Relaxed structures: R-3m NaScO2(10-11) on P63/mmc MoS2(0001)

4 cells of NaScO2(10-11) on 8 of MoS2(0001), with [1-210] along [11-20]; the film is strained by +1.3% and +0.6% in the plane and +0.0% along its normal. The learned potential PET-MAD placed the film on the substrate, for up to three pairs of terminations. DFT then relaxed up to 6 Å on each side of the interface, with the rest of the substrate held and the rest of the film rigid, and the same atoms of each slab alone.

The interface (32 Mo, 28 Na, 56 O, 64 S and 28 Sc atoms), relaxed in r2SCAN+rVV10:
208
Lattice="-6.3495 0 0 3.1748 -10.9977 0 0 0 56" pbc="T T F"
S -1.589 -10.08 6.771
S 1.586 -10.08 6.771
S -3.176 -7.33 6.771
S -0.001 -7.33 6.771
S -4.763 -4.581 6.771
S -1.589 -4.581 6.771
S -3.176 -1.832 6.771
S -0.001 -1.832 6.771
Mo -3.177 -9.164 8.327
Mo -0.002 -9.164 8.327
Mo -1.59 -6.415 8.327
Mo 1.585 -6.415 8.327
Mo -3.177 -3.666 8.327
Mo -0.002 -3.666 8.327
Mo -4.764 -0.916 8.327
Mo -1.59 -0.916 8.327
S -1.589 -10.079 9.883
S 1.585 -10.079 9.883
S -3.177 -7.33 9.883
S -0.002 -7.33 9.883
S -4.764 -4.58 9.883
S -1.589 -4.58 9.883
S -3.177 -1.831 9.883
S -0.002 -1.831 9.883
S -3.175 -9.165 12.932
S 0 -9.165 12.932
S -1.587 -6.415 12.932
S 1.587 -6.415 12.932
S -3.175 -3.666 12.932
S 0 -3.666 12.932
S -4.762 -0.916 12.932
S -1.587 -0.916 12.932
Mo -1.587 -10.081 14.488
Mo 1.587 -10.081 14.488
Mo -3.175 -7.332 14.488
Mo 0 -7.332 14.488
Mo -4.762 -4.582 14.488
Mo -1.587 -4.582 14.488
Mo -3.175 -1.833 14.488
Mo 0 -1.833 14.488
S -3.175 -9.165 16.044
S 0 -9.165 16.044
S -1.587 -6.415 16.044
S 1.587 -6.415 16.044
S -3.175 -3.666 16.044
S 0 -3.666 16.044
S -4.762 -0.916 16.044
S -1.587 -0.916 16.044
S -1.587 -10.081 19.134
S 1.587 -10.081 19.134
S -3.175 -7.332 19.134
S 0 -7.332 19.134
S -4.762 -4.582 19.134
S -1.587 -4.582 19.134
S -3.175 -1.833 19.134
S 0 -1.833 19.134
Mo -3.175 -9.165 20.689
Mo 0 -9.165 20.689
Mo -1.587 -6.415 20.689
Mo 1.587 -6.415 20.689
Mo -3.175 -3.666 20.689
Mo 0 -3.666 20.689
Mo -4.762 -0.916 20.689
Mo -1.587 -0.916 20.689
S -1.587 -10.081 22.245
S 1.587 -10.081 22.245
S -3.175 -7.332 22.245
S 0 -7.332 22.245
S -4.762 -4.582 22.245
S -1.587 -4.582 22.245
S -3.175 -1.833 22.245
S 0 -1.833 22.245
S -3.176 -9.18 25.325
S 0 -9.179 25.328
S -1.586 -6.417 25.312
S 1.586 -6.417 25.311
S -3.163 -3.677 25.323
S 0.002 -3.682 25.318
S -4.755 -0.914 25.311
S -1.583 -0.915 25.308
Mo -1.59 -10.087 26.885
Mo 1.59 -10.096 26.886
Mo -3.171 -7.338 26.863
Mo -0.006 -7.335 26.865
Mo -4.759 -4.585 26.874
Mo -1.578 -4.598 26.887
Mo -3.162 -1.834 26.86
Mo 0.002 -1.842 26.858
S -3.18 -9.165 28.446
S 0.001 -9.17 28.443
S -1.593 -6.432 28.436
S 1.594 -6.414 28.395
S -3.168 -3.669 28.434
S 0.011 -3.667 28.44
S -4.765 -0.926 28.401
S -1.573 -0.934 28.43
Na 0.914 -7.407 30.821
Na -3.779 -1.891 30.795
O -3.888 -5.787 31.326
O -0.615 -5.817 31.331
O -5.382 -0.322 31.345
O -2.305 -0.271 31.32
Sc 2.525 -10.321 31.994
Sc -2.243 -4.83 31.992
Sc 0.904 -4.699 32.044
Sc -0.686 -10.196 32.05
O 0.927 -8.862 32.625
O -3.829 -3.366 32.613
O -2.276 -8.933 32.69
O -0.689 -3.438 32.688
Na -3.796 -7.217 33.231
Na -5.476 -1.711 33.245
Na -2.206 -1.716 33.234
Na -0.718 -7.205 33.258
O -0.658 -10.914 33.95
O 2.493 -10.944 33.933
O -2.268 -5.447 33.933
O 0.929 -5.415 33.946
Sc -2.263 -9.658 34.631
Sc 0.922 -9.642 34.626
Sc -0.675 -4.159 34.627
Sc -3.839 -4.144 34.624
O -3.847 -8.427 35.335
O -0.668 -8.423 35.332
O -5.428 -2.925 35.329
O -2.26 -2.928 35.333
Na -2.261 -6.689 35.969
Na 0.922 -6.686 35.957
Na -3.841 -1.188 35.956
Na -0.673 -1.191 35.967
O -2.258 -10.446 36.599
O 0.917 -10.446 36.599
O -3.845 -4.947 36.599
O -0.67 -4.947 36.599
Sc -0.669 -9.211 37.307
Sc 2.505 -9.211 37.307
Sc -2.257 -3.712 37.307
Sc 0.918 -3.712 37.307
O -2.256 -7.976 38.015
O 0.919 -7.976 38.015
O -3.844 -2.477 38.015
O -0.669 -2.477 38.015
Na -3.844 -6.23 38.654
Na -0.669 -6.23 38.654
Na -5.432 -0.731 38.654
Na -2.257 -0.731 38.654
O -0.67 -9.982 39.293
O 2.504 -9.982 39.293
O -2.258 -4.483 39.293
O 0.917 -4.483 39.293
Sc -2.257 -8.747 40.001
Sc 0.918 -8.747 40.001
Sc -3.844 -3.248 40.001
Sc -0.669 -3.248 40.001
O -3.844 -7.512 40.709
O -0.669 -7.512 40.709
O -5.431 -2.013 40.709
O -2.256 -2.013 40.709
Na -2.257 -5.766 41.348
Na 0.918 -5.766 41.348
Na -3.844 -0.267 41.348
Na -0.669 -0.267 41.348
O -2.258 -9.518 41.987
O 0.917 -9.518 41.987
O -3.845 -4.019 41.987
O -0.67 -4.019 41.987
Sc -3.844 -8.283 42.695
Sc -0.669 -8.283 42.695
Sc -5.432 -2.784 42.695
Sc -2.257 -2.784 42.695
O -2.256 -7.048 43.403
O 0.919 -7.048 43.403
O -3.844 -1.549 43.403
O -0.669 -1.549 43.403
Na -2.259 -10.805 44.047
Na 0.921 -10.802 44.037
Na -3.841 -5.303 44.037
Na -0.672 -5.306 44.047
O -0.672 -9.069 44.668
O 2.51 -9.066 44.666
O -2.252 -3.567 44.666
O 0.915 -3.57 44.668
Sc -2.263 -7.849 45.379
Sc 0.925 -7.837 45.37
Sc -0.675 -2.351 45.379
Sc -3.838 -2.339 45.37
O -0.682 -6.575 46.039
O -5.444 -1.076 46.039
O -3.828 -6.542 46.06
O -2.241 -1.043 46.06
Na -0.634 -10.273 46.748
Na 0.954 -4.774 46.748
Na 2.469 -10.265 46.773
Na -2.293 -4.766 46.773
O 0.94 -8.544 47.309
O -3.822 -3.046 47.309
O -2.266 -8.625 47.394
O -0.679 -3.126 47.394
Sc -0.653 -7.271 47.938
Sc -5.415 -1.772 47.938
Sc -3.86 -7.136 48.004
Sc -2.273 -1.637 48.004
O -2.207 -6.209 48.691
O 0.867 -6.155 48.655
O -3.895 -0.657 48.655
O -0.62 -0.71 48.691
Na -2.284 -10.136 49.295
Na -0.697 -4.637 49.295

The strained slab of R-3m NaScO2(10-11) alone (28 Na, 56 O and 28 Sc atoms), relaxed in r2SCAN+rVV10:
112
Lattice="-6.3495 0 0 3.1748 -10.9977 0 0 0 32" pbc="T T F"
Na 0.952 -7.329 6.69
Na -3.81 -1.83 6.689
O -3.886 -5.779 7.299
O -0.605 -5.822 7.324
O -5.367 -0.322 7.323
O -2.299 -0.279 7.299
Sc 2.529 -10.346 7.993
Sc -2.233 -4.848 7.993
Sc -0.675 -10.211 8.058
Sc 0.913 -4.713 8.058
O 0.939 -8.865 8.596
O -3.824 -3.367 8.596
O -2.269 -8.945 8.688
O -0.682 -3.447 8.687
Na -3.796 -7.228 9.213
Na -0.698 -7.216 9.239
Na -5.461 -1.718 9.236
Na -2.209 -1.728 9.213
O 2.499 -10.952 9.933
O -2.263 -5.453 9.933
O -0.648 -10.919 9.955
O 0.94 -5.42 9.955
Sc -2.256 -9.659 10.628
Sc 0.932 -9.643 10.622
Sc -0.668 -4.16 10.628
Sc -3.831 -4.144 10.622
O -3.841 -8.428 11.33
O -0.658 -8.424 11.326
O -5.42 -2.925 11.326
O -2.253 -2.929 11.33
Na -2.253 -6.689 11.962
Na 0.93 -6.685 11.955
Na -3.833 -1.186 11.955
Na -0.666 -1.19 11.963
O -2.25 -10.443 12.597
O 0.925 -10.443 12.597
O -3.837 -4.944 12.597
O -0.662 -4.944 12.597
Sc -0.661 -9.208 13.305
Sc 2.513 -9.208 13.305
Sc -2.249 -3.709 13.305
Sc 0.926 -3.709 13.305
O -2.248 -7.973 14.013
O 0.927 -7.973 14.013
O -3.836 -2.474 14.013
O -0.661 -2.474 14.013
Na -3.836 -6.226 14.652
Na -0.661 -6.226 14.652
Na -5.423 -0.728 14.652
Na -2.249 -0.728 14.652
O -0.662 -9.979 15.291
O 2.512 -9.979 15.291
O -2.25 -4.48 15.291
O 0.925 -4.48 15.291
Sc -2.249 -8.744 15.999
Sc 0.926 -8.744 15.999
Sc -3.836 -3.245 15.999
Sc -0.661 -3.245 15.999
O -3.836 -7.508 16.707
O -0.661 -7.508 16.707
O -5.423 -2.01 16.707
O -2.248 -2.01 16.707
Na -2.249 -5.762 17.346
Na 0.926 -5.762 17.346
Na -3.836 -0.264 17.346
Na -0.661 -0.264 17.346
O -2.25 -9.515 17.985
O 0.925 -9.515 17.985
O -3.837 -4.016 17.985
O -0.662 -4.016 17.985
Sc -3.836 -8.28 18.693
Sc -0.661 -8.28 18.693
Sc -5.424 -2.781 18.693
Sc -2.249 -2.781 18.693
O -2.248 -7.045 19.401
O 0.927 -7.045 19.401
O -3.836 -1.546 19.401
O -0.661 -1.546 19.401
Na -2.251 -10.802 20.046
Na 0.929 -10.799 20.035
Na -3.833 -5.3 20.035
Na -0.663 -5.303 20.046
O -0.664 -9.066 20.666
O 2.518 -9.063 20.664
O -2.244 -3.564 20.664
O 0.923 -3.567 20.666
Sc -2.255 -7.846 21.377
Sc 0.933 -7.834 21.368
Sc -3.829 -2.336 21.368
Sc -0.667 -2.348 21.377
O -0.674 -6.572 22.037
O -5.436 -1.073 22.037
O -3.82 -6.539 22.058
O -2.232 -1.04 22.058
Na -0.626 -10.27 22.746
Na 0.962 -4.771 22.746
Na 2.477 -10.261 22.771
Na -2.285 -4.763 22.771
O 0.948 -8.541 23.307
O -3.814 -3.042 23.307
O -2.258 -8.622 23.392
O -0.671 -3.123 23.392
Sc -0.644 -7.268 23.936
Sc -5.407 -1.769 23.936
Sc -3.852 -7.133 24.003
Sc -2.265 -1.634 24.003
O -2.199 -6.206 24.689
O 0.875 -6.152 24.654
O -3.887 -0.653 24.654
O -0.612 -0.707 24.689
Na -2.276 -10.132 25.294
Na -0.688 -4.633 25.294
